Relaxed structures from a DFT study of C at the coincidence interface of Mo(110) with O-terminated α-quartz SiO2(0001)

They can include metastable forms and reference structures, such as a clean host or a free molecule. Learned potentials proposed many of the starting structures, and made any amorphous part.

A periodic cell (CMo101O72Si30), relaxed in r2SCAN with the first 35 atoms held:
204
Lattice="-5.4572 7.7176 0 -11.8239 -5.1451 0 0.0711 -0.8247 23.7967" pbc="T T T"
Mo -11.497 -1.322 0.016
Mo -6.066 6.372 0.036
Mo -10.755 -3.882 0.142
Mo -14.227 -1.244 0.085
Mo -3.311 -1.147 0.101
Mo -9.755 1.146 0.109
Mo -10.728 4.047 0.104
Mo -8.928 -1.288 0.152
Mo -15.163 1.236 0.177
Mo -4.249 1.394 0.173
Mo -5.194 3.97 0.153
Si -12.531 -2.792 21.05
Si -7.523 -2.19 21.165
Si -2.848 -1.933 21.163
Si -14.877 1.474 21.179
Si -10.098 1.715 21.177
Si -5.642 1.717 21.191
O -11.284 -2.181 21.86
O -13.486 1.748 22.001
O -7.02 1.66 22.048
O -8.462 -3.113 22.134
O -4.182 -2.129 22.053
O -1.855 1.932 22.136
O -6.837 -1.115 22.19
O -10.925 0.724 22.181
O -9.459 2.805 22.216
O -1.784 -1.354 22.317
O -4.506 1.902 22.337
O -16.039 1.476 22.351
Mo -13.236 3.101 23.634
Mo -7.103 0.399 23.694
Mo -1.542 0.508 23.728
Mo -12.432 0.595 23.664
Mo -7.851 2.904 23.659
Mo -5.852 -2.061 23.792
Mo -11.588 2.625 2.138
Mo -11.586 -5.102 2.204
Mo -9.726 -2.564 2.223
Mo -12.473 -2.541 2.249
Mo -7.021 -2.509 2.248
Mo -13.325 0.02 2.225
Mo -10.668 0.047 2.239
Mo -7.891 -0.005 2.247
Mo -5.205 0.037 2.206
Mo -14.252 2.592 2.195
Mo -8.798 2.594 2.155
Mo -6.123 2.618 2.205
Mo -3.345 2.597 2.22
Mo -9.716 5.16 2.214
Mo -7.021 5.185 2.206
Mo -2.432 0.031 2.281
Mo -4.257 5.179 2.259
Mo -6.084 -1.272 4.45
Mo -15.2 1.329 4.442
Mo -12.458 1.327 4.45
Mo -9.744 1.33 4.424
Mo -7.008 1.311 4.443
Mo -13.361 3.889 4.447
Mo -10.63 3.885 4.433
Mo -7.919 3.882 4.446
Mo -10.639 -3.835 4.466
Mo -11.551 -1.269 4.461
Mo -3.371 -1.253 4.459
Mo -14.281 -1.248 4.463
Mo -8.833 -1.245 4.46
Mo -4.279 1.31 4.469
Mo -1.551 1.317 4.454
Mo -5.192 3.878 4.459
Mo -6.094 6.447 4.471
Mo -13.405 0.049 6.624
Mo -11.548 -5.098 6.679
Mo -12.472 -2.548 6.665
Mo -9.731 -2.543 6.678
Mo -7.012 -2.545 6.679
Mo -10.635 0.037 6.666
Mo -7.906 0.023 6.66
Mo -5.181 0.031 6.676
Mo -2.442 0.027 6.696
Mo -14.3 2.616 6.688
Mo -11.559 2.611 6.676
Mo -8.818 2.606 6.671
Mo -6.099 2.604 6.677
Mo -3.371 2.602 6.681
Mo -9.725 5.163 6.683
Mo -7 5.179 6.681
Mo -4.276 5.175 6.686
Mo -11.714 -1.169 8.773
Mo -14.321 -1.254 8.92
Mo -8.853 -1.279 8.945
Mo -6.066 -1.284 8.897
Mo -3.358 -1.264 8.912
Mo -15.185 1.309 8.885
Mo -9.715 1.321 8.904
Mo -7.025 1.312 8.902
Mo -4.222 1.283 8.895
Mo -12.471 1.352 8.863
Mo -10.613 3.874 8.925
Mo -7.917 3.884 8.945
Mo -5.179 3.893 8.931
Mo -6.076 6.472 8.874
Mo -10.625 -3.773 8.996
Mo -1.541 1.32 9
Mo -13.367 3.87 8.964
C -10.553 -1.975 10.201
Mo -7 5.306 10.936
Mo -11.458 -5.163 11.048
Mo -10.6 0.034 11.006
Mo -7.859 -0.042 11.031
Mo -5.215 0.032 10.958
Mo -13.384 0.076 11.046
Mo -5.986 2.417 11.043
Mo -11.543 2.514 10.977
Mo -7.013 -2.414 11.066
Mo -4.252 5.188 11.125
Mo -2.258 0.067 11.171
Mo -14.194 2.51 11.168
Mo -3.508 2.516 11.197
Mo -9.687 4.997 11.239
Mo -8.799 2.721 11.258
Mo -9.437 -2.543 11.645
O -14.666 -0.978 12.492
O -4.109 -0.852 12.505
O -10.164 -4.29 12.617
O -9.08 0.654 12.586
O -5.799 4.974 12.618
O -5.818 -2.883 12.747
O -7.223 2.781 12.731
O -12.316 -0.227 12.769
O -0.657 0.072 12.837
O -2.959 1.359 12.824
O -12.672 2.643 12.767
O -9.891 -1.75 13.407
Si -6.471 3.912 13.64
Si -13.505 -0.829 13.697
Si -3.672 0.184 13.697
Si -11.906 3.7 13.741
Si -11.211 -4.822 13.812
Si -9.26 -0.352 13.894
O -13.093 -2.228 14.345
O -15.9 1.598 14.356
O -5.282 3.23 14.487
O -4.921 0.657 14.595
O -10.724 2.975 14.581
O -7.508 4.614 14.638
O -7.861 -0.71 14.655
O -2.63 -0.532 14.69
O -7.512 -3.357 14.76
O -10.207 0.408 14.947
O -14.06 -0.007 14.971
O -11.509 -4.001 15.163
Si -5.351 1.946 15.464
Si -7.723 -2.007 15.627
Si -15.159 0.967 15.636
Si -8.002 5.832 15.558
Si -12.476 -2.824 15.702
Si -10.497 1.806 15.68
O -6.837 1.739 16.017
O -9.444 5.395 16.103
O -9.046 -2.176 16.512
O -4.503 5.411 16.511
O -11.625 -1.767 16.576
O -6.485 -1.807 16.617
O -11.815 1.602 16.551
O -14.376 1.977 16.637
O -1.821 1.78 16.678
O -9.291 2.194 16.672
O -4.389 2.235 16.701
O -7.014 6.138 16.78
Si -5.045 -2.009 17.268
Si -7.83 1.905 17.27
Si -10.294 -1.905 17.483
Si -13.037 1.86 17.546
Si -5.599 6.026 17.531
Si -3.055 2.316 17.576
O -11.49 -5.398 18.042
O -4.657 -0.616 17.977
O -14.687 -1.315 18.083
O -7.757 0.553 18.16
O -7.424 3.167 18.189
O -10.092 -0.549 18.346
O -10.481 4.489 18.329
O -12.786 3.239 18.36
O -10.404 -3.117 18.525
O -13.107 0.648 18.609
O -5.78 5.107 18.832
O -3.252 1.405 18.885
Si -10.935 -4.454 19.217
Si -8.771 -0.163 19.204
Si -13.903 -0.577 19.285
Si -4.073 0.087 19.293
Si -11.516 3.674 19.27
Si -6.675 3.908 19.404
O -8.204 -1.511 19.873
O -10.886 2.351 19.926
O -12.958 -1.666 19.975
O -2.989 -0.861 19.994
O -15.182 2.591 20.056
O -12.14 -4.137 20.24
O -5.643 2.947 20.165
O -5.294 0.406 20.307
O -14.872 0.035 20.432
O -8.984 0.837 20.432
O -6.394 -3.123 20.528
O -7.754 4.43 20.488

A periodic cell (CMo101O72Si30), relaxed in r2SCAN with the first 35 atoms held:
204
Lattice="-5.4572 7.7176 0 -11.8239 -5.1451 0 0.0711 -0.8247 23.7967" pbc="T T T"
Mo -11.497 -1.322 0.016
Mo -6.066 6.372 0.036
Mo -10.755 -3.882 0.142
Mo -14.227 -1.244 0.085
Mo -3.311 -1.147 0.101
Mo -9.755 1.146 0.109
Mo -10.728 4.047 0.104
Mo -8.928 -1.288 0.152
Mo -15.163 1.236 0.177
Mo -4.249 1.394 0.173
Mo -5.194 3.97 0.153
Si -12.531 -2.792 21.05
Si -7.523 -2.19 21.165
Si -2.848 -1.933 21.163
Si -14.877 1.474 21.179
Si -10.098 1.715 21.177
Si -5.642 1.717 21.191
O -11.284 -2.181 21.86
O -13.486 1.748 22.001
O -7.02 1.66 22.048
O -8.462 -3.113 22.134
O -4.182 -2.129 22.053
O -1.855 1.932 22.136
O -6.837 -1.115 22.19
O -10.925 0.724 22.181
O -9.459 2.805 22.216
O -1.784 -1.354 22.317
O -4.506 1.902 22.337
O -16.039 1.476 22.351
Mo -13.236 3.101 23.634
Mo -7.103 0.399 23.694
Mo -1.542 0.508 23.728
Mo -12.432 0.595 23.664
Mo -7.851 2.904 23.659
Mo -5.852 -2.061 23.792
Mo -11.584 2.619 2.144
Mo -11.578 -5.106 2.208
Mo -9.719 -2.568 2.224
Mo -13.319 0.016 2.227
Mo -10.662 0.044 2.245
Mo -7.889 -0.005 2.25
Mo -5.2 0.038 2.208
Mo -14.244 2.589 2.196
Mo -8.794 2.593 2.156
Mo -6.123 2.616 2.198
Mo -3.336 2.595 2.221
Mo -9.713 5.158 2.215
Mo -7.018 5.182 2.211
Mo -12.464 -2.542 2.254
Mo -7.016 -2.51 2.252
Mo -2.426 0.031 2.279
Mo -4.251 5.176 2.261
Mo -9.737 1.321 4.441
Mo -7.006 1.311 4.449
Mo -10.618 3.88 4.438
Mo -7.912 3.881 4.447
Mo -10.623 -3.837 4.474
Mo -14.264 -1.251 4.469
Mo -11.532 -1.278 4.474
Mo -6.077 -1.274 4.451
Mo -3.364 -1.254 4.464
Mo -8.825 -1.245 4.47
Mo -15.179 1.323 4.458
Mo -12.44 1.322 4.457
Mo -4.276 1.311 4.461
Mo -1.537 1.314 4.457
Mo -13.349 3.885 4.454
Mo -5.182 3.875 4.457
Mo -6.087 6.451 4.464
Mo -11.544 -5.097 6.695
Mo -12.44 -2.54 6.692
Mo -9.717 -2.545 6.703
Mo -6.986 -2.548 6.681
Mo -13.34 0.022 6.663
Mo -10.632 0.028 6.698
Mo -7.901 0.017 6.672
Mo -5.176 0.037 6.68
Mo -2.431 0.021 6.682
Mo -14.264 2.599 6.688
Mo -11.543 2.601 6.691
Mo -8.815 2.603 6.683
Mo -6.088 2.605 6.68
Mo -3.352 2.583 6.668
Mo -9.721 5.162 6.685
Mo -6.989 5.176 6.682
Mo -4.282 5.188 6.653
Mo -14.395 -1.2 8.737
Mo -10.571 -3.842 8.917
Mo -6.049 -1.278 8.909
Mo -3.348 -1.253 8.903
Mo -8.843 -1.237 8.92
Mo -15.144 1.324 8.919
Mo -12.444 1.295 8.909
Mo -9.712 1.303 8.921
Mo -7.002 1.34 8.906
Mo -4.193 1.285 8.9
Mo -7.92 3.894 8.942
Mo -5.166 3.882 8.94
Mo -6.071 6.456 8.867
Mo -13.351 3.885 8.959
Mo -10.606 3.871 8.951
Mo -11.567 -1.322 9.063
Mo -1.487 1.372 9.085
C -13.202 -2.067 10.313
Mo -7.004 5.303 10.926
Mo -11.463 -5.171 11.044
Mo -13.341 -0.167 11.044
Mo -7.863 -0.009 10.971
Mo -5.176 0.088 10.959
Mo -5.984 2.416 11.035
Mo -11.534 2.469 10.961
Mo -7.099 -2.376 11.108
Mo -14.219 2.659 11.13
Mo -4.251 5.247 11.136
Mo -2.257 -0.007 11.204
Mo -10.7 0.07 11.214
Mo -3.265 2.531 11.167
Mo -9.547 -2.498 11.251
Mo -8.791 2.757 11.277
Mo -9.757 4.955 11.282
O -10.227 -4.115 12.53
O -4.12 -0.817 12.519
O -14.778 -0.887 12.581
O -8.945 0.791 12.583
O -5.78 4.976 12.609
O -12.732 2.693 12.71
O -7.201 2.811 12.725
O -5.889 -2.825 12.799
O -0.645 0.055 12.844
O -10.169 -1.385 12.885
O -12.457 0.008 12.876
O -2.952 1.386 12.854
Si -6.474 3.944 13.645
Si -3.687 0.221 13.713
Si -11.951 3.69 13.729
Si -11.191 -4.714 13.769
Si -13.61 -0.713 13.763
Si -9.314 -0.302 13.758
O -13.084 -2.118 14.313
O -15.771 1.778 14.329
O -8.008 -0.92 14.483
O -10.758 2.933 14.53
O -5.313 3.258 14.525
O -4.943 0.688 14.607
O -7.523 4.657 14.627
O -2.651 -0.499 14.709
O -7.556 -3.472 14.819
O -10.212 0.388 14.901
O -11.54 -3.911 15.122
O -14.162 -0.003 15.093
Si -5.408 1.961 15.478
Si -7.803 -2.081 15.601
Si -10.541 1.779 15.646
Si -8.067 5.85 15.554
Si -12.533 -2.76 15.676
Si -15.222 1.065 15.662
O -4.079 -2.302 16.035
O -6.911 1.722 15.984
O -4.646 5.525 16.422
O -9.124 -2.2 16.492
O -11.879 1.575 16.495
O -11.69 -1.751 16.616
O -6.562 -1.761 16.564
O -1.919 1.836 16.594
O -14.44 2.001 16.726
O -9.354 2.17 16.665
O -4.496 2.249 16.757
O -7.152 6.135 16.841
Si -5.117 -1.985 17.222
Si -7.883 1.897 17.257
Si -10.345 -1.913 17.497
Si -5.701 6.056 17.526
Si -13.054 1.841 17.553
Si -3.117 2.334 17.564
O -4.706 -0.613 17.958
O -11.588 -5.376 18.054
O -14.745 -1.303 18.093
O -7.793 0.548 18.148
O -7.466 3.155 18.179
O -10.536 4.509 18.278
O -10.113 -0.562 18.358
O -12.784 3.214 18.366
O -10.434 -3.129 18.534
O -13.098 0.619 18.604
O -5.795 5.083 18.797
O -3.246 1.38 18.852
Si -10.964 -4.468 19.223
Si -8.786 -0.174 19.207
Si -13.916 -0.59 19.283
Si -4.087 0.075 19.273
Si -11.517 3.678 19.261
Si -6.695 3.894 19.387
O -8.205 -1.519 19.866
O -10.855 2.367 19.913
O -12.97 -1.695 19.95
O -3.008 -0.88 19.976
O -15.197 2.562 20.03
O -5.658 2.937 20.148
O -12.141 -4.155 20.274
O -5.292 0.408 20.303
O -14.861 0.026 20.447
O -8.989 0.821 20.439
O -6.395 -3.124 20.523
O -7.755 4.429 20.483

A periodic cell (CMo100O72Si30), relaxed in r2SCAN with the first 35 atoms held:
203
Lattice="-5.4572 7.7176 0 -11.8239 -5.1451 0 0.0711 -0.8247 23.7967" pbc="T T T"
Mo -11.497 -1.322 0.016
Mo -6.066 6.372 0.036
Mo -10.755 -3.882 0.142
Mo -14.227 -1.244 0.085
Mo -3.311 -1.147 0.101
Mo -9.755 1.146 0.109
Mo -10.728 4.047 0.104
Mo -8.928 -1.288 0.152
Mo -15.163 1.236 0.177
Mo -4.249 1.394 0.173
Mo -5.194 3.97 0.153
Si -12.531 -2.792 21.05
Si -7.523 -2.19 21.165
Si -2.848 -1.933 21.163
Si -14.877 1.474 21.179
Si -10.098 1.715 21.177
Si -5.642 1.717 21.191
O -11.284 -2.181 21.86
O -13.486 1.748 22.001
O -7.02 1.66 22.048
O -8.462 -3.113 22.134
O -4.182 -2.129 22.053
O -1.855 1.932 22.136
O -6.837 -1.115 22.19
O -10.925 0.724 22.181
O -9.459 2.805 22.216
O -1.784 -1.354 22.317
O -4.506 1.902 22.337
O -16.039 1.476 22.351
Mo -13.236 3.101 23.634
Mo -7.103 0.399 23.694
Mo -1.542 0.508 23.728
Mo -12.432 0.595 23.664
Mo -7.851 2.904 23.659
Mo -5.852 -2.061 23.792
Mo -11.59 2.617 2.145
Mo -11.585 -5.107 2.211
Mo -9.729 -2.569 2.229
Mo -13.324 0.011 2.232
Mo -10.671 0.042 2.246
Mo -5.209 0.035 2.208
Mo -14.251 2.584 2.2
Mo -8.798 2.59 2.157
Mo -6.125 2.614 2.205
Mo -3.342 2.591 2.228
Mo -9.719 5.158 2.219
Mo -7.022 5.178 2.211
Mo -12.472 -2.546 2.256
Mo -7.025 -2.514 2.253
Mo -7.896 -0.009 2.251
Mo -2.43 0.026 2.285
Mo -4.255 5.172 2.265
Mo -9.752 1.317 4.444
Mo -10.634 3.873 4.437
Mo -7.928 3.875 4.448
Mo -10.636 -3.838 4.473
Mo -14.269 -1.262 4.483
Mo -11.549 -1.282 4.485
Mo -6.089 -1.279 4.457
Mo -3.379 -1.261 4.462
Mo -8.842 -1.247 4.468
Mo -15.187 1.311 4.46
Mo -12.457 1.313 4.467
Mo -7.016 1.309 4.453
Mo -4.28 1.306 4.476
Mo -1.552 1.307 4.471
Mo -13.363 3.88 4.459
Mo -5.19 3.867 4.465
Mo -6.091 6.438 4.476
Mo -11.548 -5.103 6.67
Mo -12.467 -2.557 6.716
Mo -9.743 -2.565 6.714
Mo -7.018 -2.558 6.68
Mo -13.376 0.001 6.695
Mo -10.66 0.018 6.705
Mo -7.934 0.008 6.675
Mo -5.197 0.022 6.678
Mo -2.446 0.025 6.705
Mo -14.293 2.591 6.692
Mo -11.564 2.594 6.695
Mo -8.839 2.6 6.684
Mo -6.115 2.596 6.678
Mo -3.372 2.588 6.699
Mo -4.256 5.143 6.686
Mo -9.738 5.167 6.696
Mo -7.022 5.154 6.671
Mo -5.997 6.384 8.774
Mo -6.107 -1.293 8.907
Mo -8.884 -1.242 8.915
Mo -15.192 1.306 8.922
Mo -12.474 1.3 8.889
Mo -9.742 1.302 8.929
Mo -7.05 1.333 8.897
Mo -4.298 1.303 8.89
Mo -10.647 3.874 8.943
Mo -5.201 3.869 8.946
Mo -10.666 -3.828 8.952
Mo -14.304 -1.292 8.956
Mo -11.598 -1.283 9.037
Mo -3.367 -1.226 8.963
Mo -1.586 1.247 8.997
Mo -13.406 3.86 8.96
Mo -7.952 3.915 8.985
C -1.775 -0.417 10.271
Mo -11.556 2.478 10.946
Mo -7.882 -0.012 10.971
Mo -5.248 0.019 10.957
Mo -6.032 2.451 11.046
Mo -7.058 5.431 10.988
Mo -11.697 -5.146 11.08
Mo -7.143 -2.423 11.093
Mo -13.459 0.058 11.066
Mo -14.311 2.559 11.136
Mo -4.343 5.137 11.139
Mo -9.62 -2.48 11.208
Mo -10.835 -0.03 11.222
Mo -3.602 2.509 11.234
Mo -8.852 2.744 11.238
Mo -9.834 5.005 11.253
O -4.142 -0.861 12.425
O -10.163 -4.085 12.482
O -14.691 -0.921 12.522
O -8.946 0.804 12.563
O -12.76 2.752 12.665
O -7.256 2.87 12.697
O -5.848 5.054 12.677
O -5.937 -2.785 12.807
O -3.084 1.502 12.843
O -10.188 -1.374 12.873
O -12.429 0.002 12.855
O -0.533 0.093 12.942
Si -3.648 0.192 13.579
Si -13.556 -0.773 13.736
Si -9.33 -0.282 13.735
Si -11.987 3.719 13.725
Si -6.489 3.939 13.665
Si -11.05 -4.675 13.786
O -12.998 -2.164 14.285
O -15.588 1.827 14.301
O -5.305 3.179 14.439
O -8.035 -0.909 14.473
O -4.908 0.591 14.549
O -10.798 2.953 14.522
O -2.615 -0.562 14.565
O -7.499 4.585 14.726
O -7.603 -3.462 14.812
O -10.239 0.409 14.865
O -14.147 -0.085 15.067
O -11.376 -3.872 15.154
Si -5.343 1.882 15.404
Si -8.047 5.87 15.525
Si -7.81 -2.062 15.596
Si -15.161 1.034 15.632
Si -10.523 1.8 15.628
Si -12.446 -2.768 15.669
O -4.052 -2.268 16.035
O -6.825 1.662 15.991
O -4.647 5.555 16.344
O -9.096 -2.161 16.536
O -6.539 -1.754 16.519
O -11.815 1.59 16.542
O -11.661 -1.708 16.605
O -1.817 1.81 16.601
O -9.282 2.177 16.583
O -4.387 2.225 16.64
O -14.389 1.937 16.727
O -7.132 6.23 16.8
Si -5.11 -1.979 17.205
Si -7.836 1.876 17.223
Si -10.339 -1.887 17.514
Si -3.057 2.316 17.517
Si -5.684 6.072 17.478
Si -13.018 1.824 17.573
O -4.72 -0.618 17.97
O -11.536 -5.392 18.058
O -14.715 -1.315 18.061
O -7.797 0.534 18.133
O -7.448 3.128 18.167
O -10.546 4.501 18.25
O -10.126 -0.543 18.389
O -12.793 3.206 18.385
O -10.446 -3.114 18.537
O -13.064 0.604 18.624
O -5.791 5.063 18.723
O -3.242 1.377 18.813
Si -10.953 -4.462 19.226
Si -8.783 -0.163 19.211
Si -13.917 -0.596 19.273
Si -4.083 0.083 19.264
Si -11.515 3.683 19.256
Si -6.684 3.893 19.362
O -8.211 -1.513 19.875
O -10.852 2.376 19.916
O -12.984 -1.699 19.96
O -3.009 -0.861 19.991
O -15.188 2.585 20.05
O -5.657 2.951 20.16
O -12.141 -4.154 20.27
O -5.288 0.419 20.295
O -14.873 0.035 20.424
O -8.976 0.836 20.442
O -6.387 -3.11 20.515
O -7.746 4.447 20.453

A slab (CMo101O72Si30, net moment 3.5 μB), relaxed in r2SCAN with the first 35 atoms held:
204
Lattice="-5.4572 7.7176 0 -11.8239 -5.1451 0 0 0 35.64" pbc="T T F"
Si -12.531 -2.792 15.338
Si -7.523 -2.19 15.453
Si -14.877 1.474 15.468
Si -10.098 1.715 15.466
Si -5.642 1.717 15.479
Si -8.305 5.784 15.452
O -11.284 -2.181 16.149
O -13.486 1.748 16.289
O -7.02 1.66 16.337
O -9.639 5.588 16.342
O -8.462 -3.113 16.423
O -1.855 1.932 16.425
O -6.837 -1.115 16.478
O -10.925 0.724 16.47
O -9.459 2.805 16.505
O -16.039 1.476 16.639
O -4.506 1.902 16.625
O -7.241 6.363 16.605
Mo -7.851 2.904 17.947
Mo -13.236 3.101 17.922
Mo -7.103 0.399 17.982
Mo -1.542 0.508 18.017
Mo -12.432 0.595 17.952
Mo -11.426 -2.147 18.101
Mo -5.852 -2.061 18.081
Mo -5.995 5.548 18.121
Mo -8.857 -2.112 18.238
Mo -9.684 0.322 18.194
Mo -16.141 3.01 18.227
Mo -5.123 3.145 18.238
Mo -2.332 3.076 18.17
Mo -10.656 3.222 18.189
Mo -8.697 5.745 18.187
Mo -15.092 0.411 18.263
Mo -4.177 0.569 18.258
O -3.886 0.283 6.489
O -6.857 4.26 6.542
O -13.823 -0.553 6.609
O -9.398 -0.781 6.69
O -11.234 -4.002 6.814
O -12.019 2.918 6.926
O -3.333 3.764 7.004
O -8.007 1.276 7.313
O -9.922 -3.286 7.416
O -9.957 5.657 7.543
O -5.91 -2.206 7.768
Si -3.975 -0.5 7.882
Si -8.973 0.089 7.99
O -8.261 2.532 7.991
Si -6.903 3.515 7.963
Si -13.981 -1.16 8.094
Si -11.825 3.931 8.134
Si -10.668 -4.452 8.261
O -5.564 2.691 8.344
O -15.461 1.845 8.548
O -2.563 -0.825 8.64
O -13.085 -2.361 8.652
O -10.206 0.739 8.816
O -4.87 0.251 9.013
O -13.185 4.334 8.968
O -8.111 -0.749 9.069
O -10.797 3.3 9.226
O -7.203 4.45 9.261
O -14.231 -0.261 9.404
O -11.473 -4.1 9.623
Si -5.305 1.69 9.576
Si -7.91 5.78 9.808
Si -7.825 -2.079 9.919
Si -15.124 0.991 9.875
Si -10.45 1.889 9.912
Si -12.439 -2.868 10.035
O -9.355 5.406 10.41
O -6.638 1.543 10.457
O -4.188 2.333 10.561
O -4.63 5.591 10.605
O -6.485 -1.937 10.797
O -11.576 -1.733 10.807
O -11.695 1.451 10.849
O -14.292 1.871 10.943
O -9.182 2.037 10.904
O -9.026 -2.298 10.969
O -1.72 1.793 11.105
O -7.071 6.387 11.053
Si -5.056 -2.097 11.479
Si -7.753 1.778 11.565
Si -3.104 2.328 11.738
Si -5.653 6.101 11.74
Si -10.323 -1.903 11.81
Si -12.938 1.744 11.808
O -4.793 -0.742 12.315
O -16.898 2.282 12.416
O -2.978 3.818 12.37
O -7.73 0.446 12.496
O -7.443 3.039 12.533
O -10.476 4.388 12.546
O -12.765 3.137 12.632
O -10.128 -0.535 12.663
O -10.54 -3.062 12.902
O -13.063 0.55 12.896
O -3.48 1.389 12.995
O -5.821 5.044 12.951
Si -13.954 -0.615 13.542
Si -8.8 -0.184 13.512
Si -4.159 0.045 13.539
Si -11.521 3.65 13.52
Si -10.945 -4.451 13.559
Si -6.674 3.886 13.647
O -8.306 -1.535 14.227
O -13.037 -1.718 14.264
O -3.034 -0.808 14.324
O -10.913 2.357 14.258
O -15.162 2.643 14.403
O -5.639 2.991 14.503
O -12.146 -4.181 14.611
O -5.336 0.403 14.608
O -14.885 0.047 14.709
O -8.981 0.843 14.734
O -7.734 4.464 14.744
O -11.862 4.626 14.754
Mo -11.514 1.796 20.226
Mo -8.723 1.764 20.248
Mo -12.399 -3.368 20.337
Mo -9.655 -3.391 20.311
Mo -13.252 -0.812 20.316
Mo -10.594 -0.781 20.331
Mo -7.817 -0.832 20.332
Mo -5.131 -0.787 20.293
Mo -14.176 1.76 20.28
Mo -6.05 1.793 20.29
Mo -3.267 1.768 20.311
Mo -9.638 4.334 20.303
Mo -12.402 4.381 20.339
Mo -6.948 4.354 20.299
Mo -4.186 4.353 20.348
Mo -5.147 6.932 20.294
Mo -2.357 -0.797 20.372
Mo -8.758 -2.069 22.546
Mo -6.01 -2.099 22.535
Mo -15.119 0.495 22.538
Mo -12.375 0.493 22.546
Mo -9.667 0.496 22.515
Mo -6.93 0.48 22.545
Mo -7.838 3.05 22.543
Mo -16.02 3.055 22.549
Mo -13.287 3.06 22.536
Mo -10.549 3.052 22.526
Mo -11.469 -2.101 22.559
Mo -4.209 0.486 22.561
Mo -1.477 0.487 22.555
Mo -5.114 3.045 22.551
Mo -2.377 3.071 22.556
Mo -8.755 5.634 22.55
Mo -6.022 5.622 22.565
Mo -13.293 -0.783 24.743
Mo -12.387 4.337 24.744
Mo -12.383 -3.366 24.782
Mo -9.664 -3.377 24.779
Mo -10.563 -0.801 24.788
Mo -7.838 -0.799 24.762
Mo -5.1 -0.801 24.789
Mo -2.383 -0.796 24.801
Mo -14.214 1.779 24.764
Mo -11.468 1.77 24.756
Mo -8.736 1.767 24.768
Mo -6.01 1.768 24.785
Mo -3.295 1.768 24.773
Mo -9.649 4.338 24.771
Mo -6.924 4.346 24.779
Mo -4.209 4.35 24.774
Mo -5.115 6.926 24.779
Mo -2.364 3.096 26.943
Mo -11.506 -2.076 27.049
Mo -8.754 -2.102 27.014
Mo -6.03 -2.116 26.979
Mo -15.125 0.501 26.983
Mo -12.396 0.503 26.987
Mo -9.664 0.472 27.02
Mo -6.91 0.469 27.037
Mo -4.177 0.493 27.046
Mo -1.469 0.493 27.029
Mo -13.301 3.05 26.985
Mo -7.81 3.03 27.025
Mo -16.055 3.079 27.031
Mo -10.556 3.051 27.007
Mo -5.082 3.061 27.033
Mo -8.739 5.613 27.041
Mo -6.026 5.63 27.026
Mo -9.595 -3.367 29.105
Mo -10.573 -0.768 29.105
Mo -7.871 -0.788 29.134
Mo -2.42 -0.814 29.098
Mo -5.907 1.745 29.126
Mo -14.206 1.786 29.144
Mo -11.475 1.798 29.134
Mo -12.444 4.29 29.138
Mo -9.619 4.257 29.145
Mo -4.224 4.396 29.138
Mo -5.111 6.872 29.112
Mo -5.277 -1.066 29.182
Mo -13.335 -0.6 29.159
Mo -8.73 1.752 29.152
Mo -2.816 2.051 29.152
Mo -6.912 4.307 29.172
C -4.101 0.571 29.429
